Relaxed point defects in AgHg2AlS4 (I-42m)

Each is one defect in a periodic cell, named by the atoms that it adds and removes. Nearby atoms may have rearranged, and its site needn't be the most stable one. Unless it was free, the lattice is the bulk crystal's, which may come from another functional.

Ni in place of one Al atom (Ag6Al5Hg12NiS24, charge -1, atomic moments summing to 1.8 μB), loosely relaxed in r2SCAN:
48
Lattice="2.9183 -8.7549 -5.5279 2.9183 8.7549 -5.5279 8.7549 -2.9183 5.5279" pbc="T T T"
Ag 5.837 0.004 -11.023
Hg 5.777 -2.904 -8.295
Hg 8.691 0.067 -8.231
Hg 5.926 2.857 -8.244
S 7.167 -4.5 -6.78
S 4.438 -1.406 -6.781
S 10.35 -1.323 -6.775
S 4.531 4.5 -6.77
S 7.217 1.375 -6.675
Ni 5.809 -0.045 -5.647
Al 5.834 -5.821 -5.526
Ag 8.717 -2.871 -5.522
Al 11.672 -0.007 -5.501
Ag 2.978 2.889 -5.504
S 7.154 -7.184 -4.288
S 4.506 -4.505 -4.262
S 10.318 -4.512 -4.316
S 7.133 -1.275 -4.331
S 4.568 1.286 -4.339
S 10.345 1.327 -4.256
S 7.155 4.5 -4.253
S 4.519 7.164 -4.254
S 12.999 -1.328 -4.24
Hg 8.745 -5.843 -2.785
Hg 5.895 -2.84 -2.807
Hg 8.716 -0.095 -2.798
Hg 2.983 0.074 -2.819
Hg 5.753 2.848 -2.787
Hg 8.73 5.824 -2.765
Hg 11.671 -2.987 -2.744
Hg 11.684 2.888 -2.74
S 10.07 -7.44 -1.255
S 7.439 -4.227 -1.264
S 4.24 -1.587 -1.258
S 7.439 1.584 -1.273
S 10.103 -1.585 -1.23
S 1.592 1.577 -1.243
S 10.095 4.255 -1.24
Ag 11.646 -5.857 -0.01
Ag 5.878 -5.798 -0.005
Al 2.931 -2.912 0.013
Al 8.774 -2.921 0.014
Ag 5.839 0.002 -0.043
Al 8.751 2.908 -0.02
S 7.418 -1.597 1.248
S 10.08 1.557 1.22
S 10.082 -4.252 1.282
Hg 8.752 -0.01 2.766

Ni in place of one Al atom (Ag6Al5Hg12NiS24, charge +1, atomic moments summing to 1.7 μB), relaxed in r2SCAN:
48
Lattice="2.9183 -8.7549 -5.5279 2.9183 8.7549 -5.5279 8.7549 -2.9183 5.5279" pbc="T T T"
Hg 5.793 -2.916 -8.303
Hg 8.735 0.026 -8.254
S 7.177 -4.502 -6.778
S 10.345 -1.332 -6.766
S 4.506 4.502 -6.778
S 4.558 -1.317 -6.722
S 7.134 1.32 -6.725
Ag 2.94 -8.716 -5.491
Al 5.848 -5.85 -5.539
Ag 2.969 -2.869 -5.532
Ag 8.731 -2.884 -5.54
Ni 5.851 0.008 -5.524
Al 11.685 -0.011 -5.502
Ag 2.957 2.898 -5.523
S 7.16 -7.18 -4.259
S 4.505 -4.505 -4.3
S 10.33 -4.51 -4.288
S 7.141 -1.328 -4.332
S 4.53 1.31 -4.337
S 10.33 1.331 -4.284
S 7.169 4.489 -4.292
S 4.51 7.169 -4.255
S 12.997 -1.349 -4.236
Hg 8.783 -5.863 -2.755
Hg 2.943 -5.84 -2.756
Hg 5.869 -2.9 -2.776
Hg 8.74 -0.052 -2.799
Hg 2.918 0.036 -2.8
Hg 5.813 2.895 -2.786
Hg 8.746 5.8 -2.761
Hg 11.68 -2.99 -2.72
Hg 11.648 2.909 -2.744
S 7.417 -4.258 -1.263
S 4.239 -1.587 -1.279
S 1.59 1.579 -1.27
S 7.43 1.573 -1.264
S 10.117 -7.424 -1.208
S 10.09 -1.59 -1.24
S 10.104 4.267 -1.225
Ag 5.837 -5.861 -0.028
Al 2.919 -2.911 0.005
Al 8.741 -2.917 0.003
Ag 5.801 0.022 -0.039
Al 8.758 2.91 -0.014
S 10.084 -4.268 1.231
S 7.387 -1.596 1.237
S 10.086 1.562 1.242
Hg 8.714 -0.019 2.746

Ni in place of one Al atom (Ag6Al5Hg12NiS24, charge +3, atomic moments summing to 1.7 μB), loosely relaxed in r2SCAN:
48
Lattice="2.9183 -8.7549 -5.5279 2.9183 8.7549 -5.5279 8.7549 -2.9183 5.5279" pbc="T T T"
Hg 5.797 -2.927 -8.281
S 7.192 -4.492 -6.769
S 10.334 -1.337 -6.759
S 4.491 4.491 -6.764
S 4.548 -1.308 -6.71
S 7.13 1.303 -6.731
Ni 5.848 0.01 -5.557
Ag 8.744 2.861 -5.582
Ag 2.962 -8.712 -5.492
Al 5.848 -5.847 -5.546
Ag 2.988 -2.881 -5.534
Ag 8.712 -2.851 -5.517
Al 11.685 -0.011 -5.506
Ag 2.987 2.883 -5.495
Al 5.839 5.834 -5.516
S 7.175 -7.178 -4.273
S 4.505 -4.503 -4.292
S 10.312 -4.498 -4.29
S 7.118 -1.271 -4.339
S 4.544 1.267 -4.344
S 10.32 1.334 -4.286
S 7.183 4.468 -4.301
S 4.494 7.17 -4.261
S 13.013 -1.355 -4.245
Hg 5.85 -8.747 -2.763
Hg 2.922 -5.82 -2.755
Hg 5.878 -2.893 -2.795
Hg 2.896 0.016 -2.765
Hg 8.755 -0.013 -2.759
Hg 5.806 2.909 -2.805
Hg 11.648 2.919 -2.766
Hg 8.8 -5.864 -2.73
Hg 11.662 -2.974 -2.75
Hg 8.739 5.783 -2.739
S 7.393 -4.268 -1.268
S 4.252 -1.581 -1.261
S 1.58 1.59 -1.282
S 10.13 -7.424 -1.202
S 10.102 -1.577 -1.235
S 7.403 1.575 -1.235
S 10.119 4.269 -1.209
Al 8.738 -2.923 -0.014
Ag 5.812 0.009 -0.014
Al 8.759 2.916 -0.001
S 10.094 -4.272 1.212
S 7.37 -1.603 1.222
S 10.102 1.552 1.24
Hg 8.696 -0.01 2.712

Ni in place of one Al atom (Ag6Al5Hg12NiS24, charge -3), relaxed in r2SCAN:
48
Lattice="2.9183 -8.7549 -5.5279 2.9183 8.7549 -5.5279 8.7549 -2.9183 5.5279" pbc="T T T"
Hg 5.703 -2.777 -8.313
S 7.119 -4.409 -6.771
S 10.338 -1.318 -6.811
S 4.534 4.456 -6.767
S 4.53 -1.3 -6.708
S 7.027 1.181 -6.725
Ag 8.619 2.774 -5.606
Al 5.821 -5.743 -5.526
Ag 8.73 -2.843 -5.462
Ni 5.78 -0.055 -5.489
Al 11.654 -0.018 -5.521
Al 5.832 5.813 -5.514
Ag 14.537 -2.971 -5.429
Ag 2.982 2.883 -5.437
S 7.203 -7.119 -4.367
S 10.333 -4.51 -4.339
S 4.526 -4.388 -4.289
S 7.099 -1.314 -4.33
S 4.522 1.243 -4.318
S 10.292 1.277 -4.272
S 7.138 4.439 -4.271
S 4.554 7.162 -4.257
S 12.997 -1.28 -4.248
Hg 8.753 -5.779 -2.796
Hg 8.699 -0.243 -2.754
Hg 11.671 2.801 -2.763
Hg 5.61 2.851 -2.763
Hg 8.687 5.787 -2.776
Hg 5.805 -8.537 -2.72
Hg 3.183 -5.871 -2.732
Hg 11.783 -3.008 -2.741
Hg 6.025 -2.844 -2.713
Hg 2.985 0.156 -2.716
S 10.051 -7.417 -1.254
S 7.429 1.582 -1.322
S 10.08 4.218 -1.251
S 10.134 -1.661 -1.168
S 4.235 -1.626 -1.236
S 7.437 -4.343 -1.126
S 1.526 1.623 -1.145
Ag 11.636 -5.762 -0.077
Ag 5.88 -0.028 -0.08
Al 8.718 2.876 -0.04
Al 8.797 -2.976 0.068
S 10.051 1.553 1.209
S 7.426 -1.627 1.27
S 10.097 -4.267 1.366
Hg 8.754 0.006 2.783

Ni in place of one Al atom (Ag6Al5Hg12NiS24, charge -2, atomic moments summing to 1 μB), loosely relaxed in r2SCAN:
48
Lattice="2.9183 -8.7549 -5.5279 2.9183 8.7549 -5.5279 8.7549 -2.9183 5.5279" pbc="T T T"
Hg 5.701 -2.799 -8.318
S 7.118 -4.423 -6.782
S 10.346 -1.317 -6.806
S 4.537 4.438 -6.762
S 4.48 -1.343 -6.729
S 7.171 1.246 -6.746
Ag 8.694 2.844 -5.557
Al 5.824 -5.757 -5.521
Ag 8.703 -2.833 -5.516
Ni 5.781 -0.005 -5.536
Al 11.657 -0.007 -5.518
Ag 2.993 2.847 -5.458
Al 5.839 5.794 -5.505
Ag 14.546 -2.958 -5.446
S 7.206 -7.126 -4.357
S 10.317 -4.49 -4.336
S 4.515 -4.43 -4.256
S 7.109 -1.266 -4.32
S 10.309 1.291 -4.257
S 4.538 7.145 -4.266
S 12.991 -1.295 -4.245
S 4.52 1.223 -4.244
S 7.138 4.439 -4.244
Hg 5.828 -8.618 -2.78
Hg 8.752 -5.796 -2.789
Hg 11.746 -3.006 -2.754
Hg 8.703 5.783 -2.764
Hg 3.112 -5.904 -2.738
Hg 5.969 -2.815 -2.747
Hg 8.704 -0.177 -2.75
Hg 2.932 0.099 -2.706
Hg 5.65 2.844 -2.738
Hg 11.678 2.812 -2.74
S 10.056 -7.419 -1.255
S 7.432 1.586 -1.288
S 7.423 -4.282 -1.192
S 4.229 -1.624 -1.223
S 10.119 -1.638 -1.198
S 1.533 1.618 -1.157
S 10.091 4.223 -1.24
Ag 5.877 -0.033 -0.065
Ag 11.63 -5.801 -0.038
Al 8.781 -2.955 0.05
Al 8.731 2.891 -0.018
S 10.067 1.543 1.211
S 10.072 -4.271 1.342
S 7.42 -1.622 1.275
Hg 8.752 -0.001 2.777

Ni in place of one Al atom (Ag6Al5Hg12NiS24, atomic moments summing to 2.5 μB), relaxed in r2SCAN:
48
Lattice="2.9183 -8.7549 -5.5279 2.9183 8.7549 -5.5279 8.7549 -2.9183 5.5279" pbc="T T T"
Ag 5.841 0.011 -11.024
Hg 5.783 -2.888 -8.293
Hg 8.728 0.037 -8.264
S 7.165 -4.499 -6.785
S 10.352 -1.327 -6.78
S 4.514 4.495 -6.78
S 4.541 -1.313 -6.727
S 7.154 1.318 -6.729
Al 5.842 -5.834 -5.53
Ag 2.945 -2.892 -5.531
Ag 8.742 -2.898 -5.538
Ni 5.848 0.008 -5.523
Al 11.684 -0.003 -5.516
Ag 2.94 2.906 -5.523
Ag 8.757 2.904 -5.537
S 7.166 -7.182 -4.284
S 4.51 -4.504 -4.278
S 10.338 -4.51 -4.289
S 7.148 -1.331 -4.32
S 4.511 1.312 -4.323
S 10.335 1.321 -4.276
S 7.159 4.487 -4.281
S 4.514 7.162 -4.263
S 12.995 -1.338 -4.249
Hg 2.965 -5.863 -2.754
Hg 8.758 -5.855 -2.774
Hg 5.872 -2.888 -2.771
Hg 8.733 -0.065 -2.795
Hg 2.93 0.043 -2.79
Hg 5.781 2.885 -2.784
Hg 11.668 2.9 -2.751
Hg 8.74 5.813 -2.768
Hg 11.693 -2.985 -2.73
S 7.422 -4.257 -1.254
S 4.239 -1.586 -1.268
S 7.436 1.586 -1.277
S 10.101 -7.418 -1.237
S 10.09 -1.595 -1.247
S 1.586 1.581 -1.247
S 10.1 4.258 -1.242
Al 2.922 -2.917 0.001
Al 8.754 -2.923 0.007
Ag 5.835 0.006 -0.047
Al 8.758 2.912 -0.017
S 7.405 -1.595 1.241
S 10.08 1.571 1.247
S 10.08 -4.258 1.256
Hg 8.733 -0.02 2.763

Ni in place of one Al atom (Ag6Al5Hg12NiS24, charge +2, atomic moments summing to 0.9 μB), loosely relaxed in r2SCAN:
48
Lattice="2.9183 -8.7549 -5.5279 2.9183 8.7549 -5.5279 8.7549 -2.9183 5.5279" pbc="T T T"
Hg 5.787 -2.932 -8.32
Hg 8.759 0.001 -8.267
S 7.174 -4.501 -6.779
S 10.338 -1.356 -6.764
S 4.491 4.49 -6.77
S 4.563 -1.316 -6.722
S 7.123 1.303 -6.734
Ni 5.845 0.011 -5.551
Ag 2.941 -8.697 -5.495
Al 5.848 -5.858 -5.541
Ag 2.991 -2.877 -5.542
Ag 8.709 -2.873 -5.531
Al 11.68 -0.022 -5.514
Ag 2.984 2.869 -5.511
Al 5.837 5.836 -5.522
S 7.16 -7.186 -4.251
S 4.502 -4.509 -4.297
S 10.324 -4.501 -4.292
S 7.11 -1.298 -4.347
S 4.543 1.272 -4.339
S 10.321 1.325 -4.292
S 7.174 4.465 -4.311
S 4.496 7.17 -4.264
S 12.995 -1.36 -4.233
Hg 8.802 -5.871 -2.757
Hg 2.922 -5.818 -2.766
Hg 5.867 -2.903 -2.775
Hg 2.889 0.005 -2.793
Hg 8.736 -0.033 -2.796
Hg 5.811 2.908 -2.792
Hg 11.64 2.912 -2.757
Hg 8.753 5.772 -2.765
Hg 11.662 -2.992 -2.718
S 7.405 -4.267 -1.272
S 4.239 -1.587 -1.282
S 1.591 1.575 -1.283
S 7.418 1.572 -1.262
S 10.118 -7.428 -1.205
S 10.084 -1.581 -1.246
S 10.114 4.261 -1.213
Ag 5.834 -5.893 -0.056
Al 8.728 -2.917 -0.004
Ag 5.794 0.032 -0.036
Al 8.759 2.903 -0.008
S 10.082 -4.285 1.205
S 7.367 -1.601 1.229
S 10.084 1.538 1.239
Hg 8.693 -0.025 2.739
